Relaxed structures from a DFT study of the reaction BH3(g) → BH2* + H* (dissociative adsorption) at the two atoms of the upper terrace's last dimer (bare Si and bare Si) on otherwise H-covered Si(001)-2×1 with rebonded SB steps

They can include metastable forms and reference structures, such as a clean host or a free molecule. Learned potentials proposed many of the starting structures, and made any amorphous part.

A slab (BH93Si204), relaxed in r2SCAN+rVV10 with the first 128 atoms held:
298
Lattice="15.3748 0 0 0 30.7495 0 0 0 25" pbc="T T F"
H 1.922 0.789 6
H 5.766 0.789 6
H 9.609 0.789 6
H 13.453 0.789 6
H 1.922 3.055 6
H 5.766 3.055 6
H 9.609 3.055 6
H 13.453 3.055 6
H 1.922 4.633 6
H 5.766 4.633 6
H 9.609 4.633 6
H 13.453 4.633 6
H 1.922 6.899 6
H 5.766 6.899 6
H 9.609 6.899 6
H 13.453 6.899 6
H 1.922 8.476 6
H 5.766 8.476 6
H 9.609 8.476 6
H 13.453 8.476 6
H 1.922 10.742 6
H 5.766 10.742 6
H 9.609 10.742 6
H 13.453 10.742 6
H 1.922 12.32 6
H 5.766 12.32 6
H 9.609 12.32 6
H 13.453 12.32 6
H 1.922 14.586 6
H 5.766 14.586 6
H 9.609 14.586 6
H 13.453 14.586 6
H 1.922 16.164 6
H 5.766 16.164 6
H 9.609 16.164 6
H 13.453 16.164 6
H 1.922 18.43 6
H 5.766 18.43 6
H 9.609 18.43 6
H 13.453 18.43 6
H 1.922 20.007 6
H 5.766 20.007 6
H 9.609 20.007 6
H 13.453 20.007 6
H 1.922 22.273 6
H 5.766 22.273 6
H 9.609 22.273 6
H 13.453 22.273 6
H 1.922 23.851 6
H 5.766 23.851 6
H 9.609 23.851 6
H 13.453 23.851 6
H 1.922 26.117 6
H 5.766 26.117 6
H 9.609 26.117 6
H 13.453 26.117 6
H 1.922 27.695 6
H 5.766 27.695 6
H 9.609 27.695 6
H 13.453 27.695 6
H 1.922 29.961 6
H 5.766 29.961 6
H 9.609 29.961 6
H 13.453 29.961 6
Si 1.922 1.922 6.968
Si 5.766 1.922 6.968
Si 9.609 1.922 6.968
Si 13.453 1.922 6.968
Si 1.922 5.766 6.968
Si 5.766 5.766 6.968
Si 9.609 5.766 6.968
Si 13.453 5.766 6.968
Si 1.922 9.609 6.968
Si 5.766 9.609 6.968
Si 9.609 9.609 6.968
Si 13.453 9.609 6.968
Si 1.922 13.453 6.968
Si 5.766 13.453 6.968
Si 9.609 13.453 6.968
Si 13.453 13.453 6.968
Si 1.922 17.297 6.968
Si 5.766 17.297 6.968
Si 9.609 17.297 6.968
Si 13.453 17.297 6.968
Si 1.922 21.14 6.968
Si 5.766 21.14 6.968
Si 9.609 21.14 6.968
Si 13.453 21.14 6.968
Si 1.922 24.984 6.968
Si 5.766 24.984 6.968
Si 9.609 24.984 6.968
Si 13.453 24.984 6.968
Si 1.922 28.828 6.968
Si 5.766 28.828 6.968
Si 9.609 28.828 6.968
Si 13.453 28.828 6.968
Si 0 1.922 8.327
Si 3.844 1.922 8.327
Si 7.687 1.922 8.327
Si 11.531 1.922 8.327
Si 0 5.766 8.327
Si 3.844 5.766 8.327
Si 7.687 5.766 8.327
Si 11.531 5.766 8.327
Si 0 9.609 8.327
Si 3.844 9.609 8.327
Si 7.687 9.609 8.327
Si 11.531 9.609 8.327
Si 0 13.453 8.327
Si 3.844 13.453 8.327
Si 7.687 13.453 8.327
Si 11.531 13.453 8.327
Si 0 17.297 8.327
Si 3.844 17.297 8.327
Si 7.687 17.297 8.327
Si 11.531 17.297 8.327
Si 0 21.14 8.327
Si 3.844 21.14 8.327
Si 7.687 21.14 8.327
Si 11.531 21.14 8.327
Si 0 24.984 8.327
Si 3.844 24.984 8.327
Si 7.687 24.984 8.327
Si 11.531 24.984 8.327
Si 0 28.828 8.327
Si 3.844 28.828 8.327
Si 7.687 28.828 8.327
Si 11.531 28.828 8.327
Si 0 3.844 9.63
Si 3.843 3.844 9.63
Si 7.687 3.843 9.63
Si 11.531 3.843 9.63
Si 3.866 11.527 9.617
Si 7.668 11.525 9.613
Si 11.555 11.524 9.612
Si 15.357 11.526 9.616
Si 3.863 26.911 9.615
Si 7.667 26.911 9.615
Si 11.551 26.911 9.615
Si 15.355 26.911 9.615
Si 3.871 15.38 9.671
Si 7.667 15.381 9.674
Si 11.548 15.38 9.674
Si 15.347 15.38 9.672
Si 3.877 19.219 9.711
Si 7.653 19.221 9.708
Si 11.566 19.22 9.707
Si 15.344 19.219 9.71
Si 3.868 23.057 9.668
Si 7.662 23.057 9.668
Si 11.556 23.057 9.669
Si 15.35 23.057 9.669
Si 0 7.717 9.792
Si 3.845 7.717 9.793
Si 7.684 7.716 9.793
Si 11.532 7.717 9.793
Si 3.845 30.719 9.794
Si 7.685 30.719 9.794
Si 11.533 30.719 9.794
Si 15.373 30.719 9.794
Si 1.922 3.843 10.944
Si 5.765 3.843 10.944
Si 9.609 3.841 10.944
Si 13.453 3.842 10.944
Si 1.924 11.497 10.869
Si 9.613 11.483 10.856
Si 1.922 26.94 10.869
Si 9.609 26.943 10.868
Si 5.769 11.579 10.96
Si 13.453 11.577 10.958
Si 1.922 15.381 10.954
Si 9.607 15.379 10.973
Si 1.923 19.219 11.007
Si 9.609 19.23 10.996
Si 1.922 23.057 10.953
Si 9.608 23.062 10.952
Si 5.765 26.859 10.957
Si 13.453 26.858 10.957
Si 5.769 15.428 11.078
Si 13.446 15.427 11.078
Si 5.765 23.011 11.072
Si 13.452 23.011 11.073
Si 9.607 7.75 11.231
Si 1.922 7.756 11.234
Si 5.764 7.775 11.243
Si 13.455 7.772 11.24
Si 5.767 19.22 11.175
Si 13.454 19.224 11.171
Si 1.922 30.679 11.234
Si 5.765 30.66 11.244
Si 9.609 30.68 11.233
Si 13.453 30.659 11.244
Si 1.924 13.393 12.162
Si 9.604 13.371 12.16
Si 1.921 25.044 12.161
Si 9.608 25.048 12.16
Si 5.772 13.468 12.344
Si 13.454 13.466 12.343
Si 1.923 17.269 12.305
Si 9.601 17.289 12.304
Si 1.922 21.169 12.304
Si 9.607 21.174 12.302
Si 5.765 24.969 12.337
Si 13.452 24.969 12.338
Si 1.922 2.009 12.428
Si 5.765 2.003 12.426
Si 9.609 2.009 12.429
Si 13.453 2.003 12.426
Si 1.922 5.677 12.429
Si 5.765 5.682 12.426
Si 9.608 5.674 12.428
Si 13.453 5.682 12.426
Si 1.923 9.848 12.524
Si 9.6 9.837 12.515
Si 1.922 28.588 12.525
Si 9.609 28.591 12.523
Si 5.763 9.874 12.558
Si 13.459 9.869 12.553
Si 5.769 17.276 12.56
Si 13.459 17.28 12.555
Si 5.765 21.168 12.555
Si 13.452 21.168 12.557
Si 5.765 28.559 12.558
Si 13.453 28.559 12.558
Si -0.002 2.638 13.642
Si 3.845 2.637 13.642
Si 7.685 2.637 13.642
Si 11.533 2.637 13.642
Si -0.001 5.048 13.642
Si 3.845 5.048 13.642
Si 7.685 5.047 13.642
Si 11.532 5.048 13.641
Si 0.065 13.131 13.57
Si 3.784 13.133 13.569
Si 7.756 13.117 13.575
Si 11.469 13.076 13.558
Si 0.062 25.304 13.567
Si 3.781 25.304 13.567
Si 7.749 25.31 13.566
Si 11.468 25.311 13.566
Si 0.024 10.631 13.736
Si 3.82 10.633 13.737
Si 7.705 10.621 13.74
Si 11.506 10.59 13.73
Si 0.024 27.803 13.736
Si 3.819 27.803 13.736
Si 7.71 27.806 13.735
Si 11.507 27.807 13.735
Si 0.118 17.182 13.807
Si 3.729 17.181 13.806
Si 7.804 17.203 13.816
Si 11.417 17.249 13.8
Si 0.116 21.258 13.804
Si 3.728 21.258 13.804
Si 7.802 21.268 13.803
Si 11.412 21.273 13.803
Si 10.703 15.091 14.67
Si 0.713 15.067 14.902
Si 3.134 15.067 14.902
Si 8.365 15.083 14.872
Si 0.712 23.371 14.901
Si 3.132 23.371 14.901
Si 8.397 23.38 14.9
Si 10.817 23.384 14.901
H -0.001 2.111 15.039
H 3.844 2.111 15.039
H 7.686 2.11 15.039
H 11.532 2.111 15.04
H -0.001 5.575 15.039
H 3.845 5.575 15.039
H 7.687 5.574 15.039
H 11.531 5.575 15.038
Si 0.716 19.221 14.982
Si 3.13 19.22 14.982
Si 8.391 19.242 14.996
Si 10.804 19.258 15.002
H 0.038 10.138 15.145
H 3.804 10.141 15.146
H 7.729 10.118 15.145
H 11.49 10.11 15.143
H 0.04 28.295 15.146
H 3.804 28.294 15.145
H 7.726 28.298 15.144
H 11.491 28.298 15.144
H 0.227 15.067 16.314
H 3.617 15.067 16.315
H 10.848 15.09 16.279
H 0.226 23.371 16.314
H 3.617 23.371 16.313
H 7.909 23.378 16.312
H 11.305 23.378 16.312
H 0.221 19.22 16.392
H 3.624 19.221 16.391
H 7.896 19.247 16.405
H 11.313 19.246 16.406
B 9.468 15.093 16.591
H 9.467 14.062 17.2
H 9.464 16.136 17.183
